Relaxed structures from a DFT study of Zn on Ge's site at the 30° Shockley partial in Ge (Fd-3m)

They can include metastable forms and reference structures, such as a clean host or a free molecule. Learned potentials proposed many of the starting structures, and made any amorphous part.

The defect in the dipole's cell (Ge575Zn, charge -2), relaxed in r2SCAN:
576
Lattice="21.4749 -19.7064 0.976 20.3655 19.7064 -0.8394 0 0 16.0607" pbc="T T T"
Ge 12.513 9.425 -0.336
Ge 28.771 10.254 -0.282
Ge 17.226 6.144 -0.162
Ge 26.499 6.958 -0.19
Ge 26.473 9.408 -0.197
Ge 14.855 10.235 -0.213
Ge 14.88 12.705 -0.192
Ge 21.947 2.859 -0.051
Ge 17.281 3.685 -0.093
Ge 24.251 3.681 -0.08
Ge 24.192 6.136 -0.135
Ge 19.549 6.958 -0.134
Ge 19.526 9.416 -0.149
Ge 21.847 10.233 -0.145
Ge 21.852 12.692 -0.115
Ge 17.22 13.519 -0.123
Ge 24.168 13.513 -0.142
Ge 17.279 15.982 -0.051
Ge 24.205 15.97 -0.076
Ge 19.621 16.808 -0.02
Ge 19.75 -0.417 0.087
Ge 15.2 0.404 0.073
Ge 22.049 0.403 0.063
Ge 12.936 -0.43 0.154
Ge 12.97 -2.901 0.287
Ge 26.89 -2.864 0.265
Ge 29.327 -6.949 0.426
Ge 10.747 -6.304 0.46
Ge 31.663 -6.088 0.532
Ge 10.741 -3.897 0.459
Ge 31.653 -3.596 0.455
Ge 8.408 -7.022 0.584
Ge 6.142 -2.894 0.702
Ge 34.028 -2.825 0.864
Ge 6.205 -0.408 0.878
Ge 3.95 0.428 0.977
Ge 41.309 -0.426 1.118
Ge 39.029 0.414 1.17
Ge 4.231 2.887 1.203
Ge 34.26 -0.369 1.307
Ge 6.601 3.688 1.283
Ge 6.647 6.155 1.37
Ge 34.559 3.754 1.48
Ge 34.577 6.195 1.531
Ge 8.996 6.942 1.582
Ge 11.347 10.271 1.644
Ge 32.242 3.011 1.698
Ge 13.713 6.137 1.748
Ge 29.95 7.028 1.679
Ge 29.936 9.461 1.703
Ge 9.602 -0.653 1.793
Ge 11.435 2.811 1.755
Ge 13.755 3.671 1.833
Ge 27.665 6.153 1.81
Ge 16.043 6.957 1.83
Ge 16.03 9.421 1.808
Ge 25.315 10.226 1.82
Ge 25.313 12.677 1.846
Ge 18.461 2.861 1.939
Ge 25.421 2.866 1.932
Ge 20.773 3.679 1.944
Ge 27.716 3.697 1.856
Ge 20.715 6.136 1.884
Ge 23.029 6.953 1.872
Ge 23.003 9.408 1.859
Ge 18.359 10.237 1.856
Ge 18.375 12.699 1.886
Ge 20.702 13.517 1.904
Ge 30.076 -0.388 2.017
Ge 25.537 0.407 2.031
Ge 20.754 15.976 1.978
Ge 23.077 16.806 1.958
Ge 16.287 -0.42 2.135
Ge 23.243 -0.417 2.071
Ge 11.75 0.383 2.134
Ge 18.587 0.406 2.092
Ge 18.761 -16.818 2.187
Ge 21.082 -15.987 2.171
Ge 21.136 -13.528 2.247
Ge 21.069 -3.691 2.211
Ge 16.422 -2.876 2.226
Ge 23.38 -2.873 2.216
Ge 16.518 -12.694 2.302
Ge 23.462 -12.708 2.264
Ge 16.521 -10.243 2.331
Ge 23.48 -10.246 2.296
Ge 18.832 -9.423 2.292
Ge 25.809 -9.431 2.345
Ge 18.811 -6.968 2.28
Ge 25.8 -6.966 2.324
Ge 14.172 -6.166 2.347
Ge 21.123 -6.148 2.269
Ge 14.129 -3.711 2.292
Ge 28.087 -3.674 2.32
Ge 32.234 0.649 2.335
Ge 28.128 -6.142 2.406
Ge 9.582 -3.01 2.433
Ge 30.409 -2.814 2.399
Ge 30.493 -10.278 2.513
Ge 11.894 -9.46 2.456
Ge 11.881 -7.022 2.481
Ge 32.841 -6.949 2.573
Ge 7.254 -6.215 2.611
Ge 7.276 -3.777 2.655
Ge 35.191 -6.159 2.778
Ge 7.582 0.376 2.802
Ge 35.23 -3.69 2.855
Ge 37.604 -2.893 2.941
Ge 2.842 -0.427 2.981
Ge 0.563 0.415 3.04
Ge 37.893 -0.433 3.163
Ge 35.629 0.396 3.246
Ge 7.801 2.824 3.272
Ge 35.69 2.882 3.44
Ge 10.177 6.082 3.626
Ge 33.427 7.004 3.563
Ge 10.173 3.585 3.688
Ge 31.103 3.883 3.688
Ge 31.086 6.291 3.692
Ge 12.512 6.939 3.728
Ge 12.515 9.424 3.682
Ge 28.783 10.248 3.738
Ge 26.505 6.967 3.825
Ge 26.476 9.418 3.818
Ge 14.853 10.242 3.801
Ge 14.871 12.715 3.827
Ge 14.951 2.854 3.886
Ge 28.87 2.891 3.868
Ge 17.274 3.677 3.925
Ge 24.255 3.683 3.936
Ge 17.22 6.136 3.855
Ge 24.199 6.139 3.88
Ge 19.543 6.955 3.883
Ge 19.525 9.414 3.866
Ge 21.846 10.234 3.87
Ge 21.86 12.693 3.899
Ge 17.213 13.52 3.897
Ge 24.179 13.514 3.872
Ge 24.227 15.973 3.935
Ge 28.913 0.417 4.011
Ge 21.951 2.862 3.963
Ge 17.264 15.982 3.977
Ge 19.604 16.808 3.999
Ge 19.788 -0.415 4.092
Ge 26.642 -0.409 4.087
Ge 15.074 0.401 4.123
Ge 22.083 0.406 4.071
Ge 22.219 -16.817 4.17
Ge 17.629 -15.986 4.222
Ge 24.558 -15.986 4.196
Ge 17.594 -3.697 4.234
Ge 24.563 -3.693 4.248
Ge 19.896 -2.871 4.207
Ge 12.767 -0.456 4.233
Ge 17.665 -13.528 4.291
Ge 24.619 -13.525 4.275
Ge 19.981 -12.705 4.264
Ge 26.958 -12.713 4.343
Ge 19.991 -10.246 4.296
Ge 15.364 -9.426 4.349
Ge 22.311 -9.427 4.3
Ge 15.343 -6.976 4.342
Ge 22.293 -6.968 4.286
Ge 17.648 -6.152 4.288
Ge 24.615 -6.152 4.316
Ge 12.971 -2.903 4.31
Ge 26.879 -2.86 4.29
Ge 13.065 -10.271 4.431
Ge 26.986 -10.242 4.368
Ge 29.336 -6.943 4.442
Ge 29.326 -9.428 4.491
Ge 10.698 -6.172 4.486
Ge 31.675 -6.088 4.541
Ge 10.683 -3.71 4.492
Ge 31.685 -3.593 4.477
Ge 8.402 -7.014 4.604
Ge 6.186 -2.923 4.708
Ge 6.407 -0.457 4.825
Ge 34.078 -2.852 4.87
Ge 4.108 0.409 4.942
Ge 32.312 0.64 4.912
Ge 34.456 -0.417 5.238
Ge 41.233 -0.424 5.165
Ge 38.947 0.412 5.235
Ge 4.255 2.878 5.207
Ge 6.616 3.681 5.278
Ge 6.657 6.151 5.374
Ge 34.585 3.768 5.477
Ge 34.586 6.206 5.548
Ge 32.286 2.991 5.601
Ge 9.003 6.942 5.592
Ge 29.952 7.02 5.739
Ge 29.938 9.456 5.737
Ge 11.347 10.276 5.659
Ge 11.404 2.793 5.785
Ge 13.702 6.125 5.769
Ge 27.661 6.155 5.829
Ge 16.036 6.949 5.844
Ge 16.028 9.414 5.818
Ge 25.312 10.223 5.838
Ge 30.271 -0.356 5.944
Ge 13.738 3.653 5.854
Ge 27.71 3.7 5.877
Ge 20.716 6.137 5.897
Ge 23.029 6.954 5.886
Ge 23.001 9.408 5.874
Ge 18.359 10.232 5.869
Ge 18.378 12.694 5.898
Ge 25.307 12.673 5.869
Ge 20.705 13.516 5.914
Ge 18.465 2.862 5.953
Ge 25.416 2.867 5.953
Ge 20.776 3.68 5.958
Ge 20.76 15.976 5.985
Ge 23.086 16.809 5.963
Ge 16.323 -0.422 6.101
Ge 23.223 -0.417 6.11
Ge 18.611 0.408 6.077
Ge 25.512 0.411 6.09
Ge 18.749 -16.819 6.215
Ge 21.075 -15.987 6.194
Ge 21.067 -3.691 6.229
Ge 16.426 -2.878 6.233
Ge 23.378 -2.872 6.235
Ge 21.13 -13.527 6.266
Ge 16.526 -12.689 6.315
Ge 23.457 -12.702 6.283
Ge 16.523 -10.239 6.346
Ge 23.481 -10.24 6.313
Ge 18.834 -9.421 6.309
Ge 18.81 -6.966 6.3
Ge 25.809 -6.956 6.339
Ge 21.123 -6.148 6.288
Ge 14.135 -3.716 6.314
Ge 28.109 -3.653 6.336
Ge 11.575 0.357 6.258
Ge 11.895 -9.467 6.443
Ge 25.812 -9.422 6.363
Ge 11.885 -7.03 6.442
Ge 14.177 -6.17 6.355
Ge 28.141 -6.126 6.419
Ge 30.446 -2.795 6.41
Ge 30.494 -10.277 6.528
Ge 32.836 -6.943 6.597
Ge 7.244 -6.217 6.636
Ge 9.549 -2.998 6.584
Ge 7.253 -3.782 6.706
Ge 35.184 -6.156 6.805
Ge 35.221 -3.686 6.901
Ge 2.904 -0.423 6.932
Ge 7.395 0.414 6.929
Ge 37.586 -2.885 6.971
Ge 0.619 0.416 7.003
Ge 37.755 -0.414 7.227
Ge 9.531 -0.646 7.261
Ge 35.455 0.437 7.342
Ge 7.764 2.848 7.306
Ge 35.65 2.908 7.476
Ge 10.167 6.086 7.646
Ge 33.429 7.005 7.583
Ge 10.154 3.592 7.709
Ge 31.166 3.702 7.702
Ge 31.132 6.162 7.695
Ge 12.505 6.942 7.745
Ge 12.513 9.426 7.697
Ge 28.77 10.257 7.749
Ge 26.498 6.957 7.845
Ge 26.473 9.408 7.834
Ge 14.856 10.233 7.813
Ge 14.879 12.701 7.836
Ge 14.966 2.853 7.898
Ge 28.877 2.89 7.879
Ge 17.281 3.686 7.938
Ge 17.226 6.145 7.869
Ge 24.191 6.137 7.896
Ge 19.548 6.958 7.898
Ge 19.525 9.417 7.882
Ge 21.846 10.234 7.887
Ge 21.851 12.693 7.917
Ge 17.218 13.518 7.905
Ge 24.167 13.514 7.89
Ge 29.08 0.441 7.98
Ge 21.947 2.859 7.98
Ge 24.251 3.683 7.956
Ge 17.277 15.98 7.986
Ge 24.204 15.972 7.956
Ge 19.619 16.809 8.008
Ge 19.747 -0.417 8.118
Ge 26.768 -0.402 8.064
Ge 15.199 0.404 8.105
Ge 22.046 0.403 8.098
Ge 22.231 -16.817 8.18
Ge 17.608 -15.989 8.245
Ge 24.57 -15.989 8.2
Ge 19.89 -2.872 8.224
Ge 12.935 -0.43 8.185
Ge 17.656 -13.529 8.312
Ge 24.624 -13.527 8.283
Ge 19.975 -12.706 8.283
Ge 19.992 -10.247 8.312
Ge 22.312 -9.425 8.317
Ge 22.3 -6.964 8.301
Ge 17.638 -6.151 8.306
Ge 24.623 -6.145 8.33
Ge 17.587 -3.694 8.251
Ge 24.575 -3.684 8.261
Ge 12.97 -2.901 8.318
Ge 26.897 -2.856 8.306
Ge 26.965 -12.72 8.352
Ge 13.048 -10.254 8.448
Ge 26.988 -10.248 8.381
Ge 15.358 -9.432 8.366
Ge 15.333 -6.981 8.36
Ge 29.325 -9.427 8.505
Ge 29.331 -6.941 8.461
Ge 10.747 -6.303 8.491
Ge 10.741 -3.897 8.49
Ge 31.674 -3.582 8.511
Ge 8.408 -7.02 8.614
Ge 31.665 -6.079 8.563
Ge 6.14 -2.892 8.734
Ge 34.049 -2.816 8.903
Ge 6.203 -0.407 8.91
Ge 3.947 0.429 9.008
Ge 41.301 -0.424 9.135
Ge 39.02 0.413 9.197
Ge 4.23 2.888 9.234
Ge 34.25 -0.363 9.34
Ge 6.6 3.688 9.313
Ge 6.647 6.156 9.4
Ge 34.548 3.75 9.531
Ge 34.578 6.19 9.572
Ge 8.996 6.943 9.611
Ge 32.251 2.954 9.747
Ge 29.959 7.014 9.704
Ge 29.94 9.45 9.723
Ge 11.345 10.278 9.674
Ge 9.601 -0.653 9.827
Ge 11.435 2.811 9.786
Ge 13.712 6.138 9.779
Ge 27.672 6.144 9.839
Ge 16.028 9.424 9.839
Ge 13.755 3.672 9.864
Ge 27.73 3.688 9.908
Ge 20.716 6.136 9.915
Ge 16.042 6.96 9.86
Ge 23.03 6.953 9.905
Ge 23.003 9.408 9.89
Ge 18.358 10.238 9.886
Ge 25.315 10.226 9.851
Ge 18.371 12.7 9.918
Ge 25.313 12.676 9.876
Ge 20.699 13.519 9.935
Ge 18.462 2.862 9.97
Ge 25.431 2.864 9.961
Ge 20.775 3.679 9.975
Ge 20.75 15.978 10.009
Ge 23.074 16.807 9.989
Ge 23.26 -0.415 10.093
Ge 30.142 -0.358 10.067
Ge 18.588 0.407 10.124
Ge 25.561 0.407 10.061
Ge 18.755 -16.819 10.227
Ge 21.078 -15.988 10.203
Ge 21.073 -3.69 10.241
Ge 23.385 -2.871 10.247
Ge 16.288 -0.42 10.166
Ge 11.749 0.384 10.166
Ge 21.134 -13.529 10.278
Ge 16.517 -12.694 10.337
Ge 23.461 -12.708 10.294
Ge 23.481 -10.246 10.327
Ge 18.833 -9.422 10.323
Ge 18.813 -6.967 10.31
Ge 21.125 -6.147 10.299
Ge 14.13 -3.712 10.322
Ge 16.422 -2.876 10.257
Ge 16.522 -10.244 10.362
Ge 25.809 -9.429 10.376
Ge 25.803 -6.964 10.355
Ge 14.172 -6.166 10.377
Ge 28.13 -6.134 10.44
Ge 28.102 -3.665 10.357
Ge 30.42 -2.792 10.446
Ge 30.492 -10.277 10.543
Ge 11.895 -9.463 10.487
Ge 11.881 -7.024 10.51
Ge 9.582 -3.01 10.464
Ge 32.302 0.63 10.477
Ge 32.837 -6.941 10.611
Ge 7.254 -6.216 10.643
Ge 7.276 -3.777 10.686
Ge 35.193 -6.165 10.804
Ge 7.579 0.376 10.834
Ge 35.235 -3.704 10.892
Ge 37.602 -2.89 10.974
Ge 2.831 -0.425 11.009
Ge 0.547 0.414 11.069
Ge 37.891 -0.43 11.189
Ge 35.63 0.372 11.295
Ge 7.801 2.825 11.303
Ge 35.671 2.864 11.494
Ge 33.424 7.004 11.599
Ge 10.172 3.586 11.718
Ge 31.134 3.868 11.748
Ge 10.176 6.083 11.656
Ge 31.089 6.271 11.715
Ge 12.513 9.427 11.712
Ge 12.511 6.942 11.758
Ge 26.479 9.414 11.846
Ge 14.851 10.246 11.833
Ge 28.789 10.237 11.763
Ge 14.951 2.854 11.916
Ge 28.9 2.87 11.907
Ge 17.219 6.138 11.885
Ge 24.204 6.136 11.909
Ge 19.543 6.955 11.913
Ge 26.512 6.962 11.855
Ge 19.525 9.415 11.896
Ge 21.846 10.234 11.901
Ge 14.867 12.718 11.861
Ge 21.858 12.694 11.929
Ge 17.21 13.522 11.928
Ge 24.178 13.514 11.901
Ge 21.958 2.861 11.992
Ge 17.274 3.678 11.956
Ge 24.262 3.679 11.966
Ge 17.261 15.984 12.009
Ge 24.225 15.974 11.965
Ge 19.6 16.809 12.031
Ge 19.798 -0.414 12.12
Ge 26.681 -0.402 12.111
Ge 22.097 0.405 12.097
Ge 28.965 0.396 12.095
Ge 22.214 -16.818 12.202
Ge 24.555 -15.988 12.226
Ge 19.899 -2.87 12.236
Ge 15.075 0.401 12.153
Ge 17.606 -15.991 12.257
Ge 17.664 -13.532 12.324
Ge 24.616 -13.526 12.306
Ge 19.978 -12.707 12.295
Ge 19.991 -10.247 12.326
Ge 22.31 -9.428 12.33
Ge 22.294 -6.969 12.316
Ge 17.651 -6.15 12.318
Ge 24.614 -6.153 12.346
Ge 17.597 -3.696 12.264
Ge 24.571 -3.692 12.277
Ge 12.972 -2.904 12.34
Ge 26.884 -2.856 12.324
Ge 12.768 -0.456 12.264
Ge 26.957 -12.714 12.372
Ge 26.985 -10.244 12.398
Ge 15.364 -9.425 12.38
Ge 15.345 -6.975 12.372
Ge 13.067 -10.273 12.461
Ge 29.324 -9.426 12.52
Ge 29.336 -6.942 12.475
Ge 10.699 -6.175 12.515
Ge 10.684 -3.712 12.522
Ge 31.696 -3.568 12.53
Ge 8.405 -7.022 12.631
Ge 31.668 -6.065 12.575
Ge 6.184 -2.924 12.739
Ge 34.106 -2.834 12.894
Ge 6.401 -0.457 12.855
Ge 4.1 0.408 12.971
Zn 32.303 0.617 13.019
Ge 41.224 -0.423 13.201
Ge 4.253 2.878 13.237
Ge 34.396 -0.409 13.251
Ge 38.936 0.407 13.271
Ge 6.614 3.68 13.308
Ge 6.656 6.151 13.404
Ge 34.533 3.778 13.51
Ge 34.595 6.206 13.578
Ge 9.001 6.942 13.622
Ge 32.272 2.912 13.66
Ge 11.345 10.279 13.689
Ge 11.404 2.793 13.815
Ge 13.701 6.125 13.799
Ge 29.958 7.013 13.764
Ge 29.941 9.448 13.766
Ge 13.738 3.653 13.884
Ge 27.721 3.694 13.9
Ge 20.719 6.136 13.927
Ge 27.667 6.148 13.859
Ge 16.035 6.951 13.875
Ge 23.032 6.952 13.914
Ge 16.026 9.417 13.851
Ge 23.003 9.406 13.903
Ge 18.358 10.233 13.9
Ge 25.314 10.222 13.865
Ge 18.377 12.695 13.928
Ge 25.307 12.672 13.897
Ge 20.704 13.517 13.945
Ge 18.467 2.862 13.982
Ge 25.426 2.864 13.984
Ge 20.779 3.679 13.987
Ge 20.759 15.977 14.015
Ge 23.086 16.808 13.994
Ge 16.327 -0.422 14.13
Ge 23.234 -0.415 14.138
Ge 30.349 -0.337 14.054
Ge 18.617 0.407 14.105
Ge 25.526 0.407 14.109
Ge 18.742 -16.823 14.244
Ge 21.067 -15.991 14.224
Ge 21.126 -13.532 14.296
Ge 16.527 -12.679 14.344
Ge 23.451 -12.709 14.313
Ge 23.475 -10.249 14.342
Ge 18.838 -9.415 14.339
Ge 18.814 -6.962 14.33
Ge 21.126 -6.145 14.317
Ge 14.136 -3.716 14.343
Ge 21.071 -3.689 14.258
Ge 16.427 -2.878 14.263
Ge 23.382 -2.871 14.262
Ge 11.575 0.357 14.287
Ge 16.529 -10.232 14.377
Ge 25.803 -9.434 14.393
Ge 25.798 -6.973 14.369
Ge 14.178 -6.17 14.385
Ge 28.124 -6.146 14.449
Ge 28.104 -3.682 14.364
Ge 30.406 -2.78 14.446
Ge 11.895 -9.468 14.473
Ge 11.886 -7.031 14.473
Ge 30.493 -10.278 14.557
Ge 32.833 -6.941 14.621
Ge 9.549 -3 14.613
Ge 7.247 -6.222 14.663
Ge 7.254 -3.786 14.734
Ge 35.18 -6.152 14.843
Ge 35.219 -3.682 14.922
Ge 37.582 -2.881 15.002
Ge 2.901 -0.423 14.965
Ge 0.615 0.415 15.037
Ge 7.394 0.414 14.957
Ge 9.53 -0.647 15.288
Ge 37.753 -0.413 15.279
Ge 35.45 0.424 15.327
Ge 7.764 2.847 15.336
Ge 35.641 2.898 15.48
Ge 33.425 7.009 15.605
Ge 10.153 3.592 15.739
Ge 31.158 3.73 15.695
Ge 10.167 6.086 15.675
Ge 31.124 6.177 15.743
Ge 12.505 6.942 15.774
Ge 14.966 2.853 15.928
Ge 28.881 2.884 15.909
Ge 29.039 0.424 15.978
Ge 26.743 -0.408 16.112
Ge 22.23 -16.818 16.208
Ge 24.569 -15.99 16.23
Ge 17.598 -15.992 16.273
Ge 17.655 -13.531 16.337
Ge 24.623 -13.529 16.313
Ge 19.973 -12.708 16.313
Ge 19.991 -10.248 16.342
Ge 22.31 -9.427 16.347
Ge 22.297 -6.967 16.332
Ge 17.639 -6.149 16.336
Ge 17.588 -3.694 16.281
Ge 24.57 -3.689 16.292
Ge 19.891 -2.872 16.253
Ge 26.963 -12.723 16.382
Ge 26.986 -10.252 16.411
Ge 15.358 -9.43 16.395
Ge 15.334 -6.979 16.391
Ge 24.619 -6.15 16.359
Ge 13.048 -10.251 16.479
Ge 29.323 -9.432 16.536
